Relaxed structures from a DFT study of gaseous Zr(OMe)3(SMe); name: (methanethiolato)trimethoxozirconium

They can include metastable forms and fragments. An ion may have rearranged or come apart. Learned potentials proposed many of the starting structures.

The neutral form of Zr(OMe)3(SMe) (4 C, 12 H, 3 O, 1 S and 1 Zr atoms, singlet), relaxed in ωB97X-D3(BJ):
21
pbc="F F F"
Zr 0.277 -0.04 0.35
C 3.484 -0.771 0.684
O 2.124 -0.449 0.636
H 3.668 -1.753 0.216
H 3.827 -0.814 1.732
H 4.082 -0.01 0.153
C -0.037 2.749 -1.42
O 0.072 1.571 -0.679
H 0.962 3.141 -1.68
H -0.571 3.521 -0.839
H -0.595 2.57 -2.357
C -1.259 -2.558 -1.171
O -0.628 -1.49 -0.531
H -0.538 -3.366 -1.385
H -2.061 -2.97 -0.534
H -1.707 -2.231 -2.126
C -2.331 0.601 1.73
S -0.731 0.299 2.553
H -3.069 -0.139 2.068
H -2.281 0.529 0.628
H -2.689 1.611 1.972

The cation of Zr(OMe)3(SMe) (4 C, 12 H, 3 O, 1 S and 1 Zr atoms, charge +1, doublet), relaxed in ωB97X-D3(BJ):
21
pbc="F F F"
Zr -0.223 -0.327 -0.145
C 2.874 -0.838 0.874
O 1.516 -0.577 0.563
H 3.197 -1.772 0.389
H 2.985 -0.945 1.964
H 3.504 -0.006 0.526
C -0.614 2.506 -1.794
O -0.496 1.355 -0.975
H -1.233 3.257 -1.279
H -1.092 2.24 -2.749
H 0.382 2.93 -1.987
C -1.43 -2.912 -1.802
O -0.984 -1.817 -1.019
H -0.619 -3.647 -1.911
H -2.287 -3.389 -1.302
H -1.742 -2.557 -2.795
C -0.689 1.417 2.74
S -1.606 0.028 2.098
H -1.211 1.845 3.604
H -0.535 2.17 1.951
H 0.303 1.039 3.048

The anion of Zr(OMe)3(SMe) (4 C, 12 H, 3 O, 1 S and 1 Zr atoms, charge -1, doublet), relaxed in ωB97X-D3(BJ):
21
pbc="F F F"
Zr 0.235 0.122 -0.39
C 3.015 0.163 1.331
O 2.029 0.487 0.418
H 3.701 -0.617 0.935
H 2.588 -0.223 2.278
H 3.637 1.048 1.583
C 1.062 2.765 -1.899
O 0.352 1.581 -1.767
H 1.994 2.761 -1.296
H 0.463 3.643 -1.575
H 1.35 2.942 -2.957
C -2.027 -2.096 -1.309
O -1.286 -0.949 -1.118
H -1.978 -2.443 -2.363
H -1.676 -2.935 -0.672
H -3.099 -1.932 -1.069
C -2.195 -0.9 1.965
S -0.457 -0.38 2.038
H -2.763 -0.296 1.243
H -2.661 -0.784 2.957
H -2.284 -1.956 1.667

The neutral form of Zr(OMe)2(SMe) (3 C, 9 H, 2 O, 1 S and 1 Zr atoms, doublet), relaxed in ωB97X-D3(BJ):
16
pbc="F F F"
Zr 0.173 0.168 -0.497
C 3.057 -0.476 -1.994
O 1.816 -0.163 -1.425
H 3.635 -1.143 -1.33
H 3.643 0.443 -2.164
H 2.916 -0.984 -2.963
C -0.422 -1.148 2.496
O -0.227 -0.575 1.235
H -1.408 -0.864 2.903
H -0.377 -2.249 2.433
H 0.355 -0.809 3.202
C -2.722 1.549 -0.28
S -1.449 1.638 -1.585
H -2.425 0.913 0.569
H -3.649 1.141 -0.705
H -2.919 2.56 0.104

The cation of Zr(OMe)2(SMe) (3 C, 9 H, 2 O, 1 S and 1 Zr atoms, charge +1, singlet), relaxed in ωB97X-D3(BJ):
16
pbc="F F F"
Zr 0.396 0.559 -0.404
C 0.44 -1.64 2.017
O 0.567 -0.625 1.027
H -0.534 -1.537 2.518
H 1.248 -1.522 2.753
H 0.513 -2.629 1.542
C -0.17 -1.126 -3.155
O 0.121 -0.309 -2.024
H -1.084 -0.753 -3.638
H 0.671 -1.069 -3.861
H -0.314 -2.165 -2.829
C -0.305 2.591 1.305
S -1.405 2.031 -0.037
H 0.76 2.247 1.224
H -0.239 3.687 1.274
H -0.664 2.259 2.287

The anion of Zr(OMe)2(SMe) (3 C, 9 H, 2 O, 1 S and 1 Zr atoms, charge -1, singlet), relaxed in ωB97X-D3(BJ):
16
pbc="F F F"
Zr 0.221 0.119 -0.514
C 3.372 -0.3 -1.464
O 2.035 -0.089 -1.181
H 3.694 -1.316 -1.163
H 4.016 0.43 -0.934
H 3.571 -0.195 -2.55
C -0.55 -0.448 2.67
O -0.335 -0.178 1.333
H -1.626 -0.367 2.929
H -0.222 -1.473 2.935
H 0.002 0.261 3.319
C -2.933 0.701 -0.99
S -1.533 0.839 -2.15
H -3.7 0.031 -1.407
H -3.381 1.692 -0.819
H -2.631 0.294 -0.012
